Relaxed structures from a DFT study of interstitial Fe in B4C (Cm)

They can include metastable forms and reference structures, such as a clean host or a free molecule. Learned potentials proposed many of the starting structures, and made any amorphous part.

A periodic cell (B96C24Fe, charge -4), relaxed in r2SCAN with forces of up to 0.17 eV/Å left:
121
Lattice="-4.8622 0 8.8409 -8.7521 -5.594 -0.0004 8.7521 -5.594 0.0004" pbc="T T T"
C -2.696 -8.388 0.002
B 4.363 -8.392 0.008
B 4.138 -2.802 0.178
B 0.831 -9.741 0.514
B -3.48 -6.967 0.539
B 0.84 -7.035 0.516
B 5.234 -6.953 0.522
B -3.509 -4.235 0.521
B 5.284 -4.222 0.542
B 0.809 -4.115 0.505
B 0.787 -1.446 0.489
B -1.976 -9.28 1.34
B -1.981 -7.492 1.342
B -6.429 -6.372 1.316
B 2.356 -4.826 1.341
B -6.428 -4.634 1.344
B -2.008 -3.695 1.32
B -2.013 -1.896 1.314
B -0.605 -10.268 1.412
B 3.797 -7.492 1.445
B 2.328 -6.559 1.355
B -0.6 -6.503 1.417
B -0.6 -4.689 1.422
B -4.954 -3.703 1.444
B -0.612 -0.89 1.424
B -4.872 -7 1.627
B 3.901 -4.179 1.635
Fe 2.54 -2.814 1.56
B 0.931 -1.396 2.244
B -3.304 -9.875 2.329
B 0.892 -9.75 2.269
B 0.894 -7.032 2.271
B 5.334 -6.953 2.277
B -3.314 -6.911 2.327
B -3.414 -4.24 2.278
B 0.932 -4.191 2.261
B -2.521 -8.391 2.791
B -7.007 -5.551 2.806
B 1.747 -5.638 2.82
B -2.548 -2.797 2.775
B -4.382 -8.388 2.909
B -8.772 -5.577 2.903
B -0.013 -5.609 2.911
B -4.336 -2.799 2.893
C 1.058 -8.391 3.097
B -4.671 -5.887 3.05
C -3.204 -5.559 3.121
C 5.55 -5.632 3.122
B 4.084 -5.311 3.059
C 1.111 -2.786 3.107
B -0.233 -2.814 3.549
B -0.275 -8.399 3.587
C -5.912 -5.627 3.971
C 2.843 -5.565 3.979
C -1.6 -8.392 4.115
C -1.578 -2.798 4.072
B -6.794 -8.384 4.443
C -5.054 -8.386 4.424
C -9.467 -5.593 4.411
C -0.709 -5.594 4.415
B -6.777 -2.8 4.388
C -5.053 -2.797 4.363
B -2.449 -5.565 4.452
B -2.45 -0.034 4.451
B -5.923 -6.93 4.911
B 2.876 -6.915 4.865
B -5.875 -4.277 4.864
B 2.828 -4.252 4.916
B -1.569 -9.761 4.963
B -1.56 -7.019 4.959
B -1.551 -4.147 4.972
B -1.547 -1.448 4.971
B -4.415 -3.7 5.741
B -4.413 -1.902 5.737
B -4.44 -9.299 5.77
B -4.431 -7.49 5.772
B 1.401 -7.471 5.802
B -8.809 -6.499 5.783
B -0.042 -6.487 5.768
B -8.801 -4.698 5.762
B -0.054 -4.688 5.78
B -7.354 -3.715 5.803
B 1.372 -3.706 5.84
B -3.012 -10.292 5.858
B -7.378 -7.476 5.85
B -3.005 -6.492 5.864
B -2.996 -4.671 5.867
B -2.998 -0.923 5.872
B 2.899 -6.963 6.642
B -5.854 -4.223 6.642
B -1.494 -9.772 6.702
B -5.879 -6.961 6.681
B -1.484 -7.008 6.701
B 2.863 -4.222 6.685
B -1.494 -4.141 6.737
B -1.491 -1.45 6.737
B -5.02 -8.39 7.203
B -9.364 -5.599 7.22
B -0.607 -5.584 7.221
B -4.981 -2.796 7.16
B -6.828 -8.395 7.33
B -11.17 -5.599 7.326
B -2.412 -5.587 7.328
B -6.776 -2.796 7.269
C -1.379 -8.389 7.53
C -5.746 -5.583 7.5
C 2.991 -5.6 7.494
C -1.398 -2.794 7.571
B -2.726 -8.39 8.01
B -7.068 -5.601 8.039
B 1.684 -5.577 8.069
C -4.077 -8.388 8.486
C -8.414 -5.585 8.501
C 0.332 -5.602 8.51
C -4.106 -2.787 8.451
B -2.601 -2.793 8.478
C -11.92 -5.565 8.801
B -4.885 -5.589 8.832
C -3.157 -5.616 8.806
B 3.844 -5.589 8.827
C -7.505 -2.798 8.788

A periodic cell (B96C24Fe, charge -4, net moment 2 μB), relaxed in r2SCAN with forces of up to 0.18 eV/Å left:
121
Lattice="-4.8622 0 8.8409 -8.7521 -5.594 -0.0004 8.7521 -5.594 0.0004" pbc="T T T"
C -2.67 -8.39 0.008
B -0.031 -5.587 0.004
B 8.72 -5.597 0.004
B 4.129 -2.799 0.163
B 0.828 -9.738 0.524
B -3.485 -6.975 0.533
B 0.837 -7.04 0.524
B 5.234 -6.954 0.518
B -3.518 -4.233 0.517
B 5.27 -4.214 0.536
B 0.827 -4.114 0.503
B 0.833 -1.472 0.505
B -1.977 -9.282 1.343
B -1.976 -7.498 1.34
B 2.321 -6.564 1.349
B -6.432 -4.618 1.336
B -2.017 -3.693 1.328
B -2.012 -1.906 1.327
B -0.603 -10.284 1.422
B 3.79 -7.489 1.434
B -0.6 -6.498 1.423
B -6.383 -6.349 1.351
B 2.365 -4.83 1.352
B -0.597 -4.666 1.437
B -4.967 -3.692 1.43
B -0.595 -0.93 1.444
Fe 2.473 -2.798 1.512
B -4.867 -7.048 1.619
B 3.888 -4.138 1.629
B -3.318 -9.868 2.323
B 0.888 -9.75 2.276
B 0.889 -7.027 2.279
B 5.331 -6.954 2.274
B -3.323 -6.912 2.321
B -3.422 -4.232 2.274
B 0.92 -4.176 2.28
B 0.923 -1.415 2.281
B -2.533 -8.391 2.799
B -7 -5.554 2.815
B 1.748 -5.632 2.82
B -2.577 -2.798 2.794
B -4.399 -8.39 2.906
B -8.761 -5.577 2.916
B -0.011 -5.605 2.92
B -4.359 -2.798 2.885
C 1.05 -8.389 3.102
B -4.67 -5.874 3.093
C -3.214 -5.56 3.122
C 5.537 -5.625 3.121
B 4.079 -5.316 3.087
C 1.156 -2.793 3.131
B -0.287 -2.783 3.286
B -0.281 -8.396 3.595
C -5.914 -5.622 3.985
C 2.836 -5.567 3.986
C -1.562 -2.8 4.047
C -1.608 -8.392 4.117
C -5.054 -8.388 4.433
C -9.463 -5.595 4.415
C -0.708 -5.589 4.416
B -6.785 -2.797 4.393
C -5.063 -2.794 4.36
B -2.444 -0.034 4.448
B -6.791 -8.391 4.458
B -2.442 -5.562 4.45
B -5.92 -6.935 4.922
B 2.868 -6.916 4.872
B -5.878 -4.271 4.871
B 2.834 -4.25 4.922
B -1.537 -1.462 4.949
B -1.568 -9.762 4.966
B -1.562 -7.019 4.965
B -1.538 -4.132 4.953
B -4.413 -3.697 5.737
B -4.413 -1.901 5.731
B -4.425 -9.297 5.779
B -4.422 -7.489 5.778
B 1.396 -7.47 5.808
B -8.805 -6.502 5.776
B -0.048 -6.489 5.768
B -8.802 -4.699 5.766
B -0.051 -4.687 5.775
B -7.356 -3.715 5.81
B -3.006 -10.294 5.861
B -7.375 -7.478 5.854
B -3.002 -6.488 5.864
B -2.991 -4.666 5.86
B 1.376 -3.707 5.854
B -2.992 -0.927 5.861
B 2.9 -6.965 6.644
B -5.852 -4.222 6.644
B -1.493 -9.771 6.706
B -5.871 -6.963 6.688
B -1.49 -7.011 6.704
B 2.88 -4.224 6.687
B -1.488 -4.143 6.723
B -1.486 -1.451 6.721
B -5.004 -8.389 7.209
B -9.364 -5.602 7.214
B -0.611 -5.584 7.215
B -4.984 -2.795 7.154
B -6.811 -8.392 7.334
B -11.169 -5.604 7.323
B -2.416 -5.586 7.324
B -6.774 -2.797 7.275
C -1.387 -8.387 7.527
C -5.745 -5.579 7.506
C 3.007 -5.607 7.506
C -1.388 -2.795 7.552
B -7.073 -5.601 8.029
B 1.679 -5.586 8.022
B -2.703 -8.41 8.113
C -4.102 -2.793 8.434
B -2.601 -2.796 8.435
C -4.087 -8.39 8.503
C -8.416 -5.591 8.501
C 0.34 -5.594 8.503
B -0.497 -8.39 8.837
C -11.924 -5.579 8.803
C -3.165 -5.607 8.803
C -7.499 -2.793 8.793

A periodic cell (B96C24Fe, charge -3, net moment 1 μB), relaxed in r2SCAN with forces of up to 0.13 eV/Å left:
121
Lattice="-4.8622 0 8.8409 -8.7521 -5.594 -0.0004 8.7521 -5.594 0.0004" pbc="T T T"
C -2.654 -8.39 -0.001
B 4.125 -2.801 0.164
B 0.844 -9.741 0.509
B -3.479 -6.978 0.521
B 0.85 -7.037 0.51
B 5.249 -6.951 0.513
B -3.499 -4.237 0.511
B 5.28 -4.211 0.525
B 0.832 -4.104 0.502
B 0.827 -1.471 0.495
B -1.969 -9.279 1.331
B -1.972 -7.497 1.331
B 2.336 -6.562 1.35
B -6.39 -6.36 1.335
B 2.379 -4.832 1.347
B -6.418 -4.629 1.344
B -1.999 -3.695 1.312
B -2 -1.899 1.309
B -0.592 -10.274 1.409
B 3.808 -7.49 1.437
B -0.589 -6.5 1.412
B -0.588 -4.685 1.416
B -4.944 -3.7 1.436
B -0.592 -0.902 1.417
Fe 2.463 -2.809 1.517
B -4.866 -7.056 1.606
B 3.899 -4.126 1.614
B -3.309 -9.868 2.312
B 0.899 -9.747 2.263
B 0.901 -7.034 2.264
B 5.341 -6.955 2.267
B -3.317 -6.913 2.31
B -3.409 -4.235 2.266
B 0.925 -4.193 2.269
B 0.925 -1.394 2.263
B -2.524 -8.39 2.79
B 1.754 -5.639 2.815
B -6.999 -5.549 2.809
B -2.543 -2.797 2.77
B -4.388 -8.39 2.896
B -8.761 -5.577 2.902
B -0.006 -5.609 2.905
B -4.329 -2.798 2.887
C 1.06 -8.391 3.091
B -4.662 -5.871 3.081
C -3.206 -5.562 3.111
C 5.545 -5.625 3.112
B 4.088 -5.321 3.083
C 1.116 -2.79 3.117
B -0.236 -2.806 3.541
B -0.272 -8.395 3.584
C -5.909 -5.623 3.972
C 2.844 -5.566 3.976
C -1.599 -8.391 4.106
C -1.578 -2.797 4.065
B -6.784 -8.388 4.445
C -5.051 -8.388 4.415
C -9.458 -5.594 4.404
B -2.44 -5.567 4.441
C -0.703 -5.592 4.405
B -6.772 -2.799 4.38
C -5.047 -2.794 4.356
B -2.44 -0.032 4.441
B -5.916 -6.932 4.909
B 2.878 -6.917 4.862
B -5.869 -4.272 4.86
B 2.838 -4.252 4.911
B -1.561 -9.761 4.953
B -1.553 -7.02 4.95
B -1.545 -4.148 4.962
B -1.541 -1.448 4.962
B -4.407 -3.698 5.734
B -4.408 -1.9 5.73
B -4.423 -9.297 5.765
B -7.368 -7.476 5.846
B -4.42 -7.488 5.763
B 1.404 -7.472 5.794
B -8.799 -6.5 5.775
B -0.035 -6.488 5.756
B -8.793 -4.698 5.752
B -0.046 -4.688 5.772
B -7.349 -3.717 5.795
B 1.385 -3.708 5.844
B -3.001 -10.291 5.85
B -2.995 -6.493 5.854
B -2.991 -4.672 5.859
B -2.991 -0.922 5.862
B 2.903 -6.965 6.634
B -5.848 -4.223 6.634
B -1.482 -9.772 6.692
B -5.865 -6.961 6.676
B -1.475 -7.009 6.69
B 2.885 -4.225 6.678
B -1.485 -4.145 6.726
B -1.482 -1.449 6.725
B -4.985 -2.795 7.148
B -5.002 -8.389 7.196
B -9.355 -5.599 7.209
B -0.599 -5.586 7.21
B -6.804 -8.393 7.328
B -11.159 -5.597 7.318
B -2.402 -5.592 7.321
B -6.774 -2.797 7.261
C -1.367 -8.39 7.519
C -5.73 -5.582 7.496
C 3.014 -5.604 7.493
C -1.389 -2.796 7.553
B -2.715 -8.39 7.989
B -7.062 -5.595 8.008
B 1.688 -5.592 8.016
C -4.106 -2.791 8.429
B -2.606 -2.797 8.429
C -4.06 -8.389 8.483
C -8.402 -5.592 8.493
C 0.349 -5.595 8.498
B -0.488 -8.391 8.838
C -11.906 -5.563 8.797
B -4.867 -5.586 8.827
C -3.146 -5.621 8.8
B 3.874 -5.596 8.824
C -7.502 -2.796 8.779

A periodic cell (B96C24Fe, charge -1, net moment 1 μB), relaxed in r2SCAN with forces of up to 0.10 eV/Å left:
121
Lattice="-4.8622 0 8.8409 -8.7521 -5.594 -0.0004 8.7521 -5.594 0.0004" pbc="T T T"
B 0.862 -9.74 0.51
B -3.477 -6.959 0.496
B 0.867 -7.042 0.513
B 5.247 -6.954 0.515
B -3.501 -4.234 0.515
B 0.824 -4.166 0.497
B 5.279 -4.231 0.499
B 0.826 -1.423 0.498
B -1.979 -9.288 1.338
B -1.981 -7.493 1.335
B 2.375 -6.529 1.346
B -6.318 -6.387 1.328
B 2.438 -4.801 1.328
B -6.376 -4.661 1.342
B -1.998 -3.7 1.334
B -2 -1.894 1.331
B -0.578 -10.268 1.425
B 3.807 -7.492 1.426
B -4.885 -7.372 1.414
B -0.577 -6.512 1.426
B -0.593 -4.706 1.427
B 3.869 -3.821 1.418
B -4.943 -3.696 1.428
Fe 2.13 -2.798 1.354
B -0.591 -0.887 1.43
B 0.93 -9.745 2.262
B -3.409 -6.96 2.27
B 0.933 -7.035 2.263
B 5.322 -6.966 2.264
B -3.428 -4.22 2.263
B 0.905 -4.204 2.288
B 5.347 -4.228 2.272
B 0.908 -1.387 2.287
B -2.533 -8.39 2.778
B -6.963 -5.559 2.792
B 1.789 -5.625 2.794
B -2.556 -2.795 2.784
B -4.334 -8.39 2.885
B -8.739 -5.571 2.906
B 0.013 -5.616 2.906
B -4.346 -2.797 2.896
C 1.076 -8.391 3.099
C -3.281 -5.589 3.098
C 5.476 -5.599 3.098
C 1.083 -2.795 3.139
B -4.643 -5.61 3.515
B 4.109 -5.568 3.503
B -0.268 -8.393 3.563
B -0.268 -2.799 3.552
C -1.602 -8.391 4.079
C -5.976 -5.588 4.057
C 2.778 -5.596 4.055
C -1.606 -2.797 4.073
B -6.797 -8.39 4.439
C -5.062 -8.388 4.381
C -9.451 -5.581 4.389
B -2.423 -5.589 4.421
C -0.699 -5.604 4.389
B -6.797 -2.795 4.408
C -5.067 -2.795 4.383
B -2.424 -0.005 4.422
B -1.555 -9.749 4.941
B -1.552 -7.032 4.938
B 2.833 -6.952 4.929
B -5.923 -6.949 4.93
B -5.92 -4.231 4.929
B -1.55 -4.155 4.943
B 2.83 -4.236 4.927
B -1.549 -1.439 4.942
B -4.413 -9.294 5.746
B -4.411 -7.492 5.744
B -2.992 -10.281 5.843
B 1.383 -7.479 5.835
B -8.798 -6.493 5.757
B -2.992 -6.499 5.843
B -0.045 -6.499 5.756
B -8.797 -4.693 5.753
B -2.991 -4.68 5.849
B -0.044 -4.699 5.757
B -7.371 -3.702 5.837
B -4.414 -3.698 5.757
B -4.412 -1.9 5.754
B -7.366 -7.477 5.851
B 1.385 -3.705 5.852
B -2.993 -0.911 5.851
B -1.48 -9.767 6.686
B -5.847 -6.967 6.677
B -1.481 -7.016 6.684
B 2.898 -6.966 6.676
B -5.857 -4.218 6.677
B -1.476 -4.156 6.692
B 2.905 -4.219 6.674
B -1.475 -1.439 6.689
B -4.969 -8.391 7.186
B -9.359 -5.595 7.198
B -0.607 -5.594 7.199
B -4.98 -2.795 7.191
B -6.752 -8.391 7.316
B -11.158 -5.593 7.312
B -2.406 -5.596 7.314
B -6.777 -2.796 7.306
C -1.354 -8.391 7.511
C -5.726 -5.597 7.502
C 3.027 -5.588 7.501
C -1.325 -2.797 7.49
B -2.698 -8.388 7.982
B -7.068 -5.584 7.974
B 1.684 -5.605 7.973
B -2.563 -2.795 8.292
C -4.037 -8.389 8.484
C -8.402 -5.585 8.485
C 0.352 -5.602 8.485
C -4.051 -2.794 8.456
B -4.871 -11.174 8.83
B -9.187 -8.393 8.796
C -7.452 -8.391 8.803
C -11.905 -5.561 8.791
B -4.867 -5.607 8.83
C -3.148 -5.626 8.793
B -9.236 -2.799 8.831
C -7.505 -2.796 8.803

A periodic cell (B96C24Fe, charge +1, net moment 3 μB), relaxed in r2SCAN with forces of up to 0.18 eV/Å left:
121
Lattice="-4.8622 0 8.8409 -8.7521 -5.594 -0.0004 8.7521 -5.594 0.0004" pbc="T T T"
B 0.865 -9.738 0.512
B 0.867 -7.042 0.511
B 5.244 -6.955 0.525
B -3.464 -6.943 0.508
B -3.506 -4.231 0.523
B 0.807 -4.192 0.494
B 5.29 -4.245 0.508
B 0.81 -1.399 0.494
B -1.978 -9.286 1.342
B -1.978 -7.497 1.34
B -6.358 -6.387 1.325
B 2.395 -4.802 1.321
B -6.379 -4.654 1.349
B -2.005 -3.7 1.346
B -2.005 -1.896 1.344
B -0.574 -10.258 1.428
B 3.807 -7.489 1.433
B -4.845 -7.435 1.434
B -0.573 -6.521 1.429
B 2.374 -6.534 1.351
B -0.601 -4.711 1.433
B -4.945 -3.696 1.434
B 3.908 -3.749 1.435
Fe 2.142 -2.798 1.376
B -0.602 -0.88 1.434
B 0.931 -9.745 2.274
B -7.866 -6.961 2.302
B -3.393 -6.955 2.283
B 0.933 -7.035 2.273
B 5.316 -6.968 2.276
B -3.435 -4.219 2.274
B 0.886 -4.224 2.303
B 5.359 -4.231 2.283
B -2.527 -8.39 2.797
B -6.948 -5.556 2.802
B 1.806 -5.629 2.801
B -2.562 -2.796 2.792
B -4.302 -8.39 2.923
B -8.752 -5.562 2.913
B 0 -5.625 2.912
B -4.355 -2.797 2.907
C 1.073 -8.39 3.105
C -3.296 -5.59 3.103
C 5.455 -5.597 3.104
C 1.063 -2.796 3.122
B -0.262 -8.39 3.598
B -4.64 -5.577 3.583
B 4.111 -5.61 3.586
B -0.294 -2.797 3.564
C -1.602 -8.39 4.091
C -5.986 -5.587 4.075
C 2.765 -5.597 4.075
C -1.619 -2.795 4.087
B -6.803 -8.391 4.436
C -5.066 -8.389 4.391
C -9.458 -5.583 4.399
B -2.431 -5.593 4.426
C -0.706 -5.601 4.399
B -6.806 -2.797 4.42
C -5.078 -2.795 4.394
B -2.431 -0.003 4.425
B -1.563 -9.75 4.949
B -1.559 -7.031 4.948
B 2.814 -6.956 4.945
B -5.934 -6.948 4.938
B -5.934 -4.229 4.943
B -1.562 -4.157 4.949
B 2.821 -4.238 4.938
B -1.558 -1.435 4.949
B -3.004 -10.279 5.848
B -4.424 -9.293 5.758
B -7.381 -7.479 5.85
B -4.424 -7.49 5.756
B 1.369 -7.482 5.85
B -8.804 -6.491 5.766
B -3.003 -6.503 5.85
B -0.052 -6.497 5.766
B -8.806 -4.692 5.764
B -0.052 -4.698 5.763
B -4.426 -3.698 5.761
B -4.427 -1.897 5.759
B -3.005 -4.684 5.853
B -7.383 -3.704 5.851
B 1.373 -3.706 5.852
B -3.004 -0.909 5.855
B -1.49 -9.763 6.693
B -5.861 -6.968 6.682
B -1.487 -7.018 6.693
B 2.885 -6.965 6.688
B -5.866 -4.221 6.687
B -1.488 -4.168 6.695
B 2.892 -4.218 6.683
B -1.486 -1.425 6.694
B -4.984 -8.39 7.199
B -9.369 -5.591 7.211
B -0.616 -5.594 7.21
B -5.002 -2.795 7.192
B -6.77 -8.39 7.315
B -11.167 -5.589 7.315
B -2.414 -5.599 7.316
B -6.79 -2.797 7.322
C -1.354 -8.391 7.518
C -5.737 -5.6 7.506
C 3.015 -5.587 7.507
C -1.338 -2.797 7.508
B -2.7 -8.39 7.976
B -7.083 -5.577 7.968
B 1.669 -5.609 7.969
B -2.659 -2.794 8.091
C -4.039 -8.39 8.489
C -8.412 -5.584 8.496
C 0.341 -5.602 8.496
C -4.066 -2.795 8.481
B -4.895 -11.159 8.834
B -9.186 -8.392 8.807
C -7.47 -8.389 8.81
B -0.488 -8.391 8.838
C -11.904 -5.563 8.798
B -4.894 -5.622 8.833
C -3.152 -5.623 8.797
C -7.51 -2.795 8.815

A periodic cell (B96C24Fe, charge +3, net moment 1 μB), relaxed in r2SCAN with forces of up to 0.13 eV/Å left:
121
Lattice="-4.8622 0 8.8409 -8.7521 -5.594 -0.0004 8.7521 -5.594 0.0004" pbc="T T T"
B -0.05 -11.152 0.006
B -0.046 -5.629 0
B -4.381 -2.797 0.006
B 0.867 -9.74 0.526
B 0.871 -7.04 0.522
B 5.242 -6.956 0.535
B -3.465 -6.932 0.522
B 5.289 -4.256 0.523
B -3.507 -4.23 0.534
B 0.792 -4.183 0.474
B 0.796 -1.406 0.48
B -1.985 -7.5 1.349
B -6.384 -6.402 1.331
B 2.371 -4.787 1.326
B -2.013 -1.898 1.35
B -0.574 -10.269 1.448
B -1.986 -9.285 1.354
B 3.814 -7.486 1.448
B -0.572 -6.511 1.447
B 2.379 -6.523 1.367
B -6.374 -4.662 1.365
B -0.611 -4.698 1.44
B -4.939 -3.698 1.449
B -2.013 -3.695 1.351
Fe 2.094 -2.8 1.352
B -0.61 -0.893 1.444
B -4.834 -7.497 1.451
B 3.921 -3.686 1.455
B 0.939 -9.748 2.292
B 0.941 -7.031 2.29
B 5.321 -6.968 2.29
B -3.399 -6.943 2.301
B -3.429 -4.217 2.289
B 0.863 -4.209 2.322
B 5.353 -4.242 2.303
B 0.867 -1.378 2.324
B -2.522 -8.389 2.815
B -6.942 -5.565 2.822
B 1.81 -5.618 2.82
B -2.55 -2.795 2.803
B -8.759 -5.553 2.932
B -0.008 -5.632 2.929
B -4.348 -2.797 2.925
B -4.294 -8.39 2.961
C 1.075 -8.389 3.113
C -3.292 -5.585 3.116
C 5.456 -5.602 3.119
C 1.161 -2.793 3.09
B -0.252 -2.799 3.465
B -0.258 -8.389 3.625
B -4.632 -5.57 3.609
B 4.116 -5.619 3.611
C -1.602 -8.389 4.106
C -5.983 -5.593 4.087
C 2.765 -5.592 4.088
C -1.555 -2.795 4.074
C -5.052 -8.392 4.416
B -11.177 -5.599 4.433
C -9.454 -5.585 4.413
B -2.424 -5.589 4.433
C -0.7 -5.598 4.414
B -6.801 -2.796 4.43
C -5.075 -2.795 4.404
B -6.778 -8.39 4.453
B -1.538 -4.156 4.942
B -1.537 -1.437 4.942
B -1.561 -9.75 4.965
B -1.558 -7.031 4.963
B 2.814 -6.952 4.954
B -5.924 -6.945 4.957
B -5.936 -4.232 4.951
B 2.829 -4.241 4.956
B -4.415 -9.297 5.777
B -4.414 -7.488 5.774
B -8.791 -6.49 5.772
B -0.048 -6.499 5.782
B -8.799 -4.694 5.78
B -0.037 -4.702 5.771
B -4.426 -3.701 5.762
B -4.427 -1.895 5.762
B -2.999 -10.283 5.863
B -7.375 -7.478 5.86
B 1.373 -7.482 5.864
B -2.999 -6.496 5.864
B -2.995 -4.671 5.855
B -7.379 -3.704 5.863
B 1.376 -3.708 5.861
B -2.997 -0.918 5.858
B -1.483 -9.762 6.707
B -5.854 -6.969 6.698
B -1.484 -7.017 6.705
B 2.888 -6.961 6.699
B -5.864 -4.226 6.696
B -1.476 -4.172 6.695
B 2.899 -4.219 6.698
B -1.477 -1.421 6.694
B -4.978 -8.392 7.216
B -9.365 -5.591 7.225
B -0.613 -5.595 7.224
B -5.006 -2.798 7.189
B -6.765 -8.389 7.325
B -11.16 -5.591 7.327
B -2.408 -5.595 7.324
B -6.79 -2.799 7.338
C -1.349 -8.39 7.527
C -5.74 -5.597 7.517
C 3.014 -5.59 7.52
C -1.298 -2.797 7.519
B -2.684 -2.787 7.823
B -2.696 -8.39 7.977
B -7.09 -5.573 7.976
B 1.663 -5.613 7.975
C -4.03 -8.392 8.51
C -8.416 -5.584 8.512
C 0.336 -5.601 8.511
C -4.003 -2.792 8.481
B -9.168 -8.393 8.817
C -7.471 -8.391 8.818
C -11.897 -5.572 8.81
C -3.149 -5.614 8.804
C -7.511 -2.795 8.825

A periodic cell (B96C24Fe, charge +3, net moment 3 μB), relaxed in r2SCAN with forces of up to 0.14 eV/Å left:
121
Lattice="-4.8622 0 8.8409 -8.7521 -5.594 -0.0004 8.7521 -5.594 0.0004" pbc="T T T"
B 0.863 -9.731 0.517
B 0.866 -7.045 0.514
B 5.246 -6.954 0.527
B -3.465 -6.945 0.509
B -3.505 -4.234 0.527
B 0.81 -4.211 0.454
B 5.288 -4.245 0.51
B 0.815 -1.382 0.452
B -1.984 -9.287 1.345
B -1.983 -7.499 1.343
B -6.342 -6.386 1.33
B 2.395 -4.793 1.329
B -2.004 -3.697 1.344
Fe 2.09 -2.795 1.34
B -2.002 -1.899 1.342
B -0.575 -10.258 1.437
B 3.815 -7.487 1.441
B -4.864 -7.433 1.436
B -0.576 -6.521 1.436
B 2.375 -6.536 1.361
B -0.601 -4.703 1.426
B -6.379 -4.646 1.358
B -4.937 -3.697 1.442
B 3.891 -3.75 1.438
B -0.598 -0.889 1.431
B 0.932 -9.741 2.286
B -7.873 -6.954 2.324
B -3.397 -6.958 2.295
B 0.933 -7.035 2.282
B 5.325 -6.965 2.283
B -3.427 -4.221 2.282
B 0.874 -4.231 2.319
B 5.355 -4.231 2.291
B -2.527 -8.391 2.803
B -6.947 -5.555 2.819
B 1.802 -5.627 2.819
B -2.552 -2.796 2.796
B -4.307 -8.391 2.944
B -0.01 -5.635 2.921
B -8.759 -5.549 2.923
B -4.348 -2.796 2.918
C 1.068 -8.389 3.114
C -3.302 -5.592 3.106
C 5.452 -5.596 3.108
C 1.121 -2.792 3.089
B -0.274 -2.8 3.49
B -0.266 -8.389 3.618
B -4.641 -5.573 3.6
B 4.11 -5.617 3.598
C -1.611 -8.391 4.098
C -5.989 -5.587 4.084
C 2.762 -5.598 4.082
C -1.579 -2.795 4.08
B -6.784 -8.391 4.436
C -5.06 -8.39 4.403
C -9.461 -5.584 4.405
B -2.434 -5.594 4.425
C -0.711 -5.601 4.404
B -6.805 -2.797 4.426
C -5.078 -2.796 4.4
B -2.434 -0.002 4.427
B 2.81 -6.955 4.95
B -5.934 -6.945 4.946
B -5.941 -4.232 4.95
B -1.552 -4.161 4.939
B 2.823 -4.242 4.944
B -1.551 -1.434 4.938
B -1.568 -9.75 4.957
B -1.567 -7.033 4.955
B -4.423 -9.295 5.766
B -7.384 -7.479 5.847
B -4.424 -7.487 5.764
B -8.797 -6.487 5.763
B -0.055 -6.5 5.775
B -8.806 -4.691 5.774
B -0.047 -4.701 5.763
B -4.433 -3.7 5.761
B 1.369 -3.712 5.846
B -4.433 -1.895 5.759
B -3.007 -10.281 5.858
B 1.368 -7.482 5.858
B -3.007 -6.5 5.858
B -3.006 -4.675 5.85
B -7.383 -3.704 5.859
B -3.005 -0.917 5.856
B -1.488 -9.759 6.699
B -5.865 -6.971 6.687
B -1.488 -7.021 6.698
B 2.882 -6.959 6.695
B -5.869 -4.227 6.694
B -1.487 -4.176 6.69
B 2.893 -4.219 6.685
B -1.485 -1.416 6.691
B -4.988 -8.392 7.204
B -9.37 -5.589 7.22
B -0.619 -5.596 7.219
B -5.013 -2.798 7.191
B -6.776 -8.391 7.314
B -11.164 -5.583 7.323
B -2.413 -5.605 7.32
B -6.793 -2.798 7.333
C -1.35 -8.39 7.523
C -5.744 -5.603 7.508
C 3.012 -5.587 7.511
C -1.296 -2.796 7.508
B -2.689 -2.792 7.777
B -2.7 -8.388 7.967
B -7.092 -5.58 7.971
B 1.662 -5.609 7.971
C -4.037 -8.391 8.492
C -8.42 -5.589 8.505
C 0.332 -5.598 8.503
C -3.994 -2.791 8.471
B -4.905 -11.139 8.834
B -9.184 -8.392 8.808
C -7.473 -8.391 8.814
C -11.897 -5.559 8.8
B -4.903 -5.639 8.828
C -3.153 -5.622 8.794
B -9.238 -2.798 8.839
C -7.509 -2.797 8.819
